Relaxed structures from a DFT study of the Ca adatom on Ca-terminated C15 Al2Ca(111)

They can include metastable forms and reference structures, such as a clean host or a free molecule. Learned potentials proposed many of the starting structures, and made any amorphous part.

A slab (Al36Ca25), relaxed in r2SCAN with the first 24 atoms held:
61
Lattice="5.6448 -9.7771 0 5.6448 9.7771 0 0 0 25" pbc="T T F"
Ca 5.645 -3.259 6.5
Ca 2.822 1.629 6.5
Ca 8.467 1.629 6.5
Ca 5.645 6.518 6.5
Al 5.645 -6.518 7.076
Al 2.822 -1.629 7.076
Al 8.467 -1.63 7.076
Al 5.645 3.259 7.076
Ca 2.822 -4.888 7.652
Ca 0 0 7.652
Ca 5.645 0 7.652
Ca 2.822 4.888 7.652
Al 4.234 -7.333 9.381
Al 5.645 -4.888 9.381
Al 1.411 -2.444 9.381
Al 4.234 -2.444 9.381
Al 7.056 -2.444 9.381
Al 2.822 0 9.381
Al 8.467 0 9.381
Al 1.411 2.444 9.381
Al 4.234 2.444 9.381
Al 7.056 2.444 9.381
Al 5.645 4.888 9.381
Al 4.234 7.333 9.381
Ca 2.822 -4.889 11.096
Ca 8.467 -4.881 11.085
Ca 5.652 -0.004 11.085
Ca 11.283 -0.004 11.085
Al 5.637 -3.264 11.741
Al 2.822 1.629 11.726
Al 8.467 1.639 11.741
Al 5.653 6.513 11.741
Ca 8.467 -1.629 12.246
Ca 5.647 -6.519 12.256
Ca 2.822 -1.627 12.256
Ca 5.643 3.258 12.256
Al 4.203 -4.092 14.013
Al 7.082 -4.095 14.003
Al 5.64 -1.596 14.003
Al 1.375 0.793 13.952
Al 4.27 0.793 13.952
Al 7.024 0.802 14.003
Al 9.91 0.802 14.003
Al 2.822 3.301 13.952
Al 8.467 3.294 14.014
Al 4.207 5.682 14.003
Al 7.087 5.685 14.014
Al 5.65 8.181 14.003
Ca 8.467 -1.63 15.611
Ca 5.669 -6.533 15.681
Ca 2.822 -1.602 15.681
Ca 5.621 3.244 15.681
Al 2.823 1.629 16.134
Al 5.649 -3.258 16.213
Al 8.467 1.624 16.213
Al 5.641 6.52 16.213
Ca 2.822 -4.889 16.928
Ca 8.467 -4.88 16.961
Ca 5.653 -0.005 16.961
Ca 11.281 -0.006 16.961
Ca 2.821 1.628 19.127

A slab (Al36Ca25), relaxed in r2SCAN with the first 24 atoms held:
61
Lattice="5.6448 -9.7771 0 5.6448 9.7771 0 0 0 25" pbc="T T F"
Ca 5.645 -3.259 6.5
Ca 2.822 1.629 6.5
Ca 8.467 1.629 6.5
Ca 5.645 6.518 6.5
Al 5.645 -6.518 7.076
Al 2.822 -1.629 7.076
Al 8.467 -1.63 7.076
Al 5.645 3.259 7.076
Ca 2.822 -4.888 7.652
Ca 0 0 7.652
Ca 5.645 0 7.652
Ca 2.822 4.888 7.652
Al 4.234 -7.333 9.381
Al 5.645 -4.888 9.381
Al 1.411 -2.444 9.381
Al 4.234 -2.444 9.381
Al 7.056 -2.444 9.381
Al 2.822 0 9.381
Al 8.467 0 9.381
Al 1.411 2.444 9.381
Al 4.234 2.444 9.381
Al 7.056 2.444 9.381
Al 5.645 4.888 9.381
Al 4.234 7.333 9.381
Ca 2.822 -4.888 11.079
Ca 0.001 0 11.088
Ca 5.644 0 11.088
Ca 2.822 4.888 11.088
Al 5.649 -3.256 11.739
Al 2.822 1.63 11.736
Al 8.467 1.625 11.739
Al 5.641 6.52 11.739
Ca 5.642 -6.517 12.248
Ca 2.822 -1.632 12.248
Ca 8.467 -1.629 12.241
Ca 5.647 3.26 12.247
Al 4.202 -4.092 14
Al 7.08 -4.092 13.998
Al 5.641 -1.6 13.998
Al 1.381 0.797 13.994
Al 4.264 0.797 13.994
Al 7.028 0.803 13.998
Al 9.906 0.803 13.998
Al 2.822 3.294 13.994
Al 8.467 3.296 14
Al 4.21 5.685 13.998
Al 7.088 5.685 14
Al 5.649 8.177 13.998
Ca 5.639 -6.514 15.622
Ca 2.823 -1.636 15.623
Ca 8.467 -1.629 15.59
Ca 5.651 3.263 15.622
Al 2.822 1.629 16.206
Al 5.666 -3.247 16.255
Al 8.467 1.606 16.254
Al 5.624 6.53 16.255
Ca 2.822 -4.888 16.92
Ca 0.008 0.005 16.914
Ca 5.637 0.006 16.915
Ca 2.823 4.878 16.914
Ca 8.47 -1.632 19.101
